Relaxed structures: I41/amd Sn(110) on I4/mcm Ir3Si(110)

7 cells of Sn(110) on 3 of Ir3Si(110), with [1-10] along [001]; the film is strained by −0.5% and −3.5% in the plane and +1.9% along its normal. The learned potential PET-MAD placed the film on the substrate, for up to three pairs of terminations. DFT then relaxed up to 6 Å on each side of the interface, with the rest of the substrate held and the rest of the film rigid, and the same atoms of each slab alone.

The interface (Ir72Si24Sn42), relaxed in r2SCAN+rVV10:
138
Lattice="-5.8343 5.4175 0 -4.6287 -10.835 0 0 0 40.32" pbc="T T F"
Ir -7.233 -7.797 7.436
Ir -5.342 -5.754 7.437
Ir -7.635 -2.379 7.436
Ir -2.202 -2.379 7.436
Ir -5.744 -0.336 7.437
Ir -0.311 -0.336 7.437
Si -4.892 -8.07 7.575
Si -7.681 -5.484 7.581
Si -5.294 -2.652 7.575
Si -8.083 -0.066 7.581
Si -2.65 -0.066 7.581
Si -5.696 2.765 7.575
Ir -9.204 -4.067 8.716
Ir -3.771 -4.067 8.716
Ir -4.173 1.351 8.716
Ir -3.575 -6.777 9.279
Ir -6.488 -4.063 9.283
Ir -3.977 -1.359 9.279
Ir -6.89 1.355 9.283
Ir -1.458 1.355 9.283
Ir -4.379 4.058 9.279
Ir -6.29 -6.773 9.743
Ir -6.692 -1.355 9.743
Ir -1.26 -1.355 9.743
Ir -10.144 -5.078 11.109
Ir -4.712 -5.078 11.109
Ir -8.264 -3.05 11.111
Ir -2.832 -3.05 11.111
Ir -5.113 0.339 11.109
Ir -3.234 2.368 11.111
Si -4.813 -8.143 11.156
Si -7.761 -5.404 11.155
Si -2.329 -5.404 11.155
Si -5.215 -2.725 11.156
Si -2.731 0.014 11.155
Si -5.617 2.692 11.156
Ir -6.288 -6.772 12.479
Ir -6.69 -1.354 12.479
Ir -1.258 -1.354 12.479
Ir -3.572 -6.772 12.964
Ir -6.489 -4.063 12.964
Ir -3.974 -1.354 12.964
Ir -6.891 1.354 12.964
Ir -1.459 1.354 12.964
Ir -4.376 4.063 12.964
Ir -9.205 -4.063 13.45
Ir -3.773 -4.063 13.45
Ir -4.175 1.354 13.45
Si -4.83 -8.126 14.813
Ir -7.215 -7.77 14.813
Ir -5.361 -5.773 14.813
Si -7.747 -5.417 14.813
Si -2.314 -5.417 14.813
Si -5.232 -2.709 14.813
Ir -7.617 -2.353 14.813
Ir -2.185 -2.353 14.813
Ir -5.763 -0.356 14.813
Ir -0.331 -0.356 14.813
Si -2.716 0 14.813
Si -5.633 2.709 14.813
Ir -9.206 -4.065 16.179
Ir -3.775 -4.068 16.188
Ir -4.175 1.359 16.188
Ir -6.094 -9.471 16.671
Ir -9.003 -6.767 16.697
Ir -3.576 -6.78 16.694
Ir -6.48 -4.071 16.67
Ir -3.975 -1.353 16.663
Ir -6.893 1.358 16.656
Ir -6.287 -6.77 17.146
Ir -1.258 -1.359 17.129
Ir -6.694 -1.347 17.128
Si -4.801 -8.094 18.509
Si -7.776 -5.44 18.495
Si -2.346 -5.423 18.468
Ir -10.189 -5.03 18.526
Ir -8.229 -3.095 18.525
Ir -2.84 -3.053 18.511
Si -5.249 -2.732 18.458
Si -2.715 0.025 18.452
Ir -5.12 0.354 18.511
Si -5.601 2.732 18.483
Ir -4.724 -5.046 18.583
Ir -3.216 2.341 18.573
Ir -6.291 -6.769 19.881
Ir -6.678 -1.363 19.883
Ir -1.294 -1.334 19.889
Ir -3.995 -1.36 20.206
Ir -6.896 1.36 20.22
Ir -3.505 -6.787 20.263
Ir -4.432 4.079 20.254
Ir -6.499 -4.07 20.427
Ir -1.46 1.351 20.432
Ir -9.223 -4.055 20.779
Ir -4.3 1.272 20.95
Ir -3.67 -3.968 20.96
Sn -7.455 -7.735 22.119
Sn -5.088 -5.837 22.12
Sn -6.025 2.99 22.145
Sn -5.462 -2.333 22.197
Sn -2.592 -0.365 22.195
Sn -7.737 -0.198 22.197
Sn -7.758 -4.554 22.844
Sn -4.822 -9.009 22.88
Sn -5.048 0.613 23.839
Sn -3.194 -3.206 23.955
Sn -8.267 -2.01 24.63
Sn -0.639 -0.704 24.624
Sn -5.235 -5.398 24.934
Sn -3.204 2.9 24.943
Sn -4.437 -1.427 26.369
Sn -4.923 -7.86 26.473
Sn -8.651 -5.671 26.531
Sn -2.541 -5.116 26.503
Sn -6.299 2.404 26.484
Sn -6.625 -3.473 26.565
Sn -2.35 0.689 26.604
Sn -6.746 -6.754 28.623
Sn -4.59 -4.432 28.623
Sn -8.586 -2.884 28.623
Sn -2.434 -2.111 28.623
Sn -6.43 -0.563 28.623
Sn -0.279 0.211 28.623
Sn -4.274 1.759 28.623
Sn -5.837 -8.698 30.777
Sn -3.681 -6.377 30.777
Sn -7.676 -4.829 30.777
Sn -5.52 -2.507 30.777
Sn -3.364 -0.185 30.777
Sn -7.359 1.363 30.777
Sn -5.204 3.684 30.777
Sn -5.676 -5.593 32.825
Sn -9.671 -4.045 32.825
Sn -3.52 -3.271 32.825
Sn -7.515 -1.723 32.825
Sn -1.364 -0.949 32.825
Sn -5.359 0.599 32.825
Sn -3.203 2.92 32.825

The strained slab of I41/amd Sn(110) alone (Sn42), relaxed in r2SCAN+rVV10:
42
Lattice="-5.8343 5.4175 0 -4.6287 -10.835 0 0 0 24" pbc="T T F"
Sn -6.076 -9.346 6.758
Sn -3.92 -7.024 6.758
Sn -7.915 -5.477 6.758
Sn -5.759 -3.155 6.758
Sn -3.603 -0.833 6.758
Sn -7.598 0.715 6.757
Sn -5.442 3.037 6.758
Sn -5.614 -5.629 8.729
Sn -9.609 -4.08 8.728
Sn -3.458 -3.307 8.729
Sn -7.454 -1.759 8.728
Sn -1.302 -0.985 8.729
Sn -5.298 0.563 8.728
Sn -3.141 2.885 8.729
Sn -5.025 -7.868 10.981
Sn -9.02 -6.32 10.981
Sn -2.869 -5.547 10.981
Sn -6.864 -3.998 10.981
Sn -4.708 -1.677 10.981
Sn -2.553 0.645 10.981
Sn -6.548 2.193 10.981
Sn -6.819 -6.68 13.021
Sn -4.663 -4.358 13.021
Sn -8.658 -2.81 13.021
Sn -2.507 -2.036 13.021
Sn -6.502 -0.488 13.021
Sn -0.351 0.286 13.021
Sn -4.346 1.834 13.021
Sn -5.91 -8.624 15.176
Sn -3.754 -6.302 15.176
Sn -7.749 -4.754 15.176
Sn -5.593 -2.432 15.176
Sn -3.437 -0.111 15.176
Sn -7.432 1.437 15.176
Sn -5.276 3.759 15.176
Sn -5.749 -5.518 17.223
Sn -9.744 -3.97 17.223
Sn -3.593 -3.197 17.223
Sn -7.588 -1.649 17.223
Sn -1.437 -0.875 17.223
Sn -5.432 0.673 17.223
Sn -3.276 2.995 17.223

The interface (Ir72Si24Sn42), relaxed in r2SCAN+rVV10:
138
Lattice="-5.8343 5.4175 0 -4.6287 -10.835 0 0 0 40.32" pbc="T T F"
Ir -6.488 -4.063 6.949
Ir -6.89 1.354 6.949
Ir -1.458 1.354 6.949
Ir -9.207 -4.067 7.214
Ir -3.775 -4.067 7.214
Ir -4.176 1.351 7.214
Si -4.829 -8.079 8.492
Ir -7.23 -7.776 8.505
Ir -5.348 -5.769 8.505
Si -7.747 -5.465 8.491
Si -5.231 -2.661 8.492
Ir -7.631 -2.359 8.505
Ir -2.199 -2.359 8.505
Ir -5.75 -0.352 8.505
Ir -0.318 -0.352 8.505
Si -8.149 -0.048 8.491
Si -2.716 -0.048 8.491
Si -5.633 2.756 8.492
Ir -9.204 -4.065 9.884
Ir -3.771 -4.065 9.884
Ir -4.173 1.352 9.884
Ir -3.575 -6.773 10.299
Ir -3.977 -1.355 10.299
Ir -4.379 4.062 10.299
Ir -6.087 -9.478 10.397
Ir -6.489 -4.061 10.397
Ir -6.891 1.357 10.397
Ir -6.291 -6.772 10.838
Ir -6.693 -1.354 10.838
Ir -1.26 -1.354 10.838
Si -4.83 -8.126 12.194
Si -7.747 -5.417 12.194
Si -2.314 -5.417 12.194
Ir -10.133 -5.062 12.194
Ir -4.7 -5.062 12.194
Ir -8.278 -3.065 12.194
Ir -2.846 -3.065 12.194
Si -5.232 -2.709 12.194
Si -2.716 0 12.194
Ir -5.102 0.356 12.194
Ir -3.248 2.353 12.194
Si -5.633 2.709 12.194
Ir -6.288 -6.772 13.557
Ir -6.69 -1.354 13.557
Ir -1.258 -1.354 13.557
Ir -3.572 -6.772 14.043
Ir -6.489 -4.063 14.043
Ir -3.974 -1.354 14.043
Ir -6.891 1.354 14.043
Ir -1.459 1.354 14.043
Ir -4.376 4.063 14.043
Ir -9.205 -4.063 14.528
Ir -3.773 -4.063 14.528
Ir -4.175 1.354 14.528
Si -4.878 -8.174 15.886
Ir -7.262 -7.735 15.89
Ir -5.329 -5.801 15.886
Si -7.706 -5.363 15.888
Si -5.227 -2.706 15.907
Ir -2.178 -2.354 15.891
Ir -7.624 -2.346 15.891
Ir -0.311 -0.372 15.894
Ir -5.763 -0.349 15.896
Si -8.141 0.011 15.866
Si -2.708 0.01 15.912
Si -5.633 2.691 15.878
Ir -9.21 -4.064 17.274
Ir -3.755 -4.074 17.258
Ir -4.179 1.374 17.288
Ir -6.484 -4.067 17.716
Ir -3.966 -1.354 17.72
Ir -1.469 1.358 17.687
Ir -9.007 -6.761 17.83
Ir -3.557 -6.769 17.778
Ir -6.872 1.361 17.794
Ir -6.282 -6.782 18.209
Ir -6.647 -1.368 18.224
Ir -1.285 -1.332 18.237
Si -7.767 -5.416 19.533
Si -2.364 -5.415 19.466
Si -5.531 2.677 19.503
Ir -4.444 -10.392 19.606
Si -4.792 -8.056 19.572
Ir -4.775 -4.976 19.582
Ir -8.213 -3.102 19.608
Ir -2.842 -3.065 19.572
Ir -5.05 0.335 19.621
Ir -3.097 2.247 19.634
Si -5.215 -2.663 19.674
Si -2.683 -0.08 19.763
Ir -6.264 -6.708 20.922
Ir -6.696 -1.307 20.937
Ir -1.223 -1.517 20.961
Ir -9.004 -6.758 21.214
Ir -3.537 -6.648 21.288
Ir -3.946 -1.427 21.519
Sn -9.207 -4.075 21.953
Sn -2.888 -3.92 22.121
Sn -5.516 0.716 22.276
Sn -2.783 2.251 22.375
Sn -5.336 -5.812 23.146
Sn -7.601 -1.943 23.279
Sn -6.069 4.352 23.321
Sn -3.789 -1.498 24.172
Sn -1.816 0.878 24.825
Sn -5.963 -3.622 24.976
Sn -5.798 2.076 25.029
Sn -4.471 -7.781 25.108
Sn -8.043 0.24 25.139
Sn -8.213 -5.858 25.176
Sn -2.2 -2.331 27.001
Sn -8.236 -3.19 27.072
Sn -5.964 -0.856 27.096
Sn -3.827 1.453 27.074
Sn -6.391 -7.015 27.209
Sn -4.251 -4.721 27.169
Sn -5.791 5.288 27.165
Sn -5.368 -8.926 29.203
Sn -3.212 -6.604 29.203
Sn -7.207 -5.056 29.203
Sn -5.051 -2.735 29.203
Sn -2.895 -0.413 29.203
Sn -6.89 1.135 29.203
Sn -4.734 3.457 29.203
Sn -7.356 -8.141 31.357
Sn -5.2 -5.819 31.357
Sn -9.196 -4.271 31.357
Sn -3.045 -3.497 31.357
Sn -7.04 -1.95 31.357
Sn -0.889 -1.176 31.357
Sn -4.884 0.372 31.357
Sn -4.29 -7.758 33.404
Sn -8.286 -6.21 33.404
Sn -6.13 -3.888 33.404
Sn -3.974 -1.566 33.404
Sn -7.969 -0.018 33.404
Sn -1.818 0.756 33.404
Sn -5.813 2.304 33.404

The interface (Ir72Si24Sn42), relaxed in r2SCAN+rVV10:
138
Lattice="-5.8343 5.4175 0 -4.6287 -10.835 0 0 0 40.32" pbc="T T F"
Ir -6.278 -6.788 7.171
Ir -6.68 -1.37 7.171
Ir -1.247 -1.37 7.171
Ir -6.493 -4.066 7.549
Ir -6.895 1.351 7.549
Ir -1.463 1.351 7.549
Ir -8.993 -6.769 7.551
Ir -3.561 -6.769 7.551
Ir -3.963 -1.351 7.551
Ir -9.207 -4.065 7.894
Ir -3.775 -4.065 7.894
Ir -4.176 1.353 7.894
Si -4.843 -8.111 9.18
Si -7.728 -5.428 9.189
Si -5.245 -2.694 9.18
Si -8.13 -0.011 9.189
Si -2.698 -0.011 9.189
Si -5.647 2.724 9.18
Ir -7.243 -7.802 9.318
Ir -5.334 -5.745 9.318
Ir -7.645 -2.384 9.318
Ir -2.212 -2.384 9.318
Ir -5.736 -0.328 9.318
Ir -0.304 -0.328 9.318
Ir -9.208 -4.065 10.621
Ir -3.776 -4.065 10.621
Ir -4.178 1.352 10.621
Ir -3.575 -6.774 11.134
Ir -6.491 -4.061 11.136
Ir -3.977 -1.357 11.134
Ir -6.893 1.356 11.136
Ir -1.46 1.356 11.136
Ir -4.379 4.061 11.134
Ir -6.291 -6.772 11.616
Ir -6.693 -1.355 11.616
Ir -1.261 -1.355 11.616
Si -4.83 -8.126 12.965
Si -7.747 -5.417 12.965
Si -2.314 -5.417 12.965
Ir -10.133 -5.062 12.965
Ir -4.7 -5.062 12.965
Ir -8.278 -3.065 12.965
Ir -2.846 -3.065 12.965
Si -5.232 -2.709 12.965
Si -2.716 0 12.965
Ir -5.102 0.356 12.965
Ir -3.248 2.353 12.965
Si -5.633 2.709 12.965
Ir -6.288 -6.772 14.328
Ir -6.69 -1.354 14.328
Ir -1.258 -1.354 14.328
Ir -3.572 -6.772 14.813
Ir -6.489 -4.063 14.813
Ir -3.974 -1.354 14.813
Ir -6.891 1.354 14.813
Ir -1.459 1.354 14.813
Ir -4.376 4.063 14.813
Ir -9.205 -4.063 15.299
Ir -3.773 -4.063 15.299
Ir -4.175 1.354 15.299
Si -4.844 -8.131 16.606
Si -7.754 -5.435 16.606
Si -5.242 -2.697 16.577
Si -8.139 -0.008 16.579
Si -2.704 0.006 16.608
Si -5.627 2.729 16.604
Ir -7.223 -7.782 16.695
Ir -5.372 -5.783 16.684
Ir -7.622 -2.357 16.676
Ir -2.175 -2.342 16.684
Ir -5.759 -0.348 16.676
Ir -0.325 -0.342 16.696
Ir -3.774 -4.062 18.008
Ir -9.207 -4.061 18.054
Ir -4.174 1.357 18.054
Ir -3.566 -6.773 18.494
Ir -6.496 -4.06 18.494
Ir -3.981 -1.35 18.494
Ir -6.885 1.356 18.495
Ir -6.087 -9.478 18.554
Ir -4.377 4.066 18.551
Ir -6.69 -1.35 19.029
Ir -6.307 -6.793 19.09
Ir -1.241 -1.329 19.094
Si -4.696 -8.181 20.074
Si -7.804 -5.292 20.081
Si -2.428 -5.312 20.072
Si -5.126 -2.81 20.074
Si -2.85 0.06 20.074
Si -5.577 2.59 20.081
Ir -4.744 -5.1 20.418
Ir -2.813 -3.023 20.416
Ir -10.104 -5.042 20.539
Ir -8.184 -2.962 20.518
Ir -5.194 0.263 20.519
Ir -3.276 2.342 20.541
Sn -6.693 -1.338 22.199
Sn -6.996 -7.315 22.677
Sn -0.571 -0.74 22.702
Sn -8.971 -3.827 22.826
Sn -4.407 1.151 22.82
Sn -4.857 -5.293 22.939
Sn -2.686 -2.783 22.931
Sn -2.598 -5.946 24.656
Sn -4.898 -2.033 24.664
Sn -5.067 -8.244 24.766
Sn -8.983 -6.687 24.825
Sn -6.856 -4.371 24.835
Sn -2.433 0.285 24.781
Sn -6.468 1.821 24.824
Sn -5.893 -6.298 26.916
Sn -3.779 -4.003 26.858
Sn -7.797 -2.436 26.924
Sn -1.663 -1.701 26.911
Sn -5.592 -0.146 26.924
Sn -9.912 -4.77 26.957
Sn -3.474 2.189 26.951
Sn -6.083 -9.399 28.995
Sn -3.927 -7.077 28.995
Sn -7.922 -5.529 28.995
Sn -5.766 -3.207 28.995
Sn -3.61 -0.885 28.995
Sn -7.605 0.662 28.995
Sn -5.449 2.984 28.995
Sn -7.013 -7.473 31.149
Sn -4.857 -5.151 31.149
Sn -8.852 -3.604 31.149
Sn -2.701 -2.83 31.149
Sn -6.696 -1.282 31.149
Sn -0.545 -0.508 31.149
Sn -4.54 1.04 31.149
Sn -5.013 -8.237 33.197
Sn -9.008 -6.69 33.197
Sn -2.857 -5.916 33.197
Sn -6.852 -4.368 33.197
Sn -4.696 -2.046 33.197
Sn -2.54 0.276 33.197
Sn -6.535 1.824 33.197
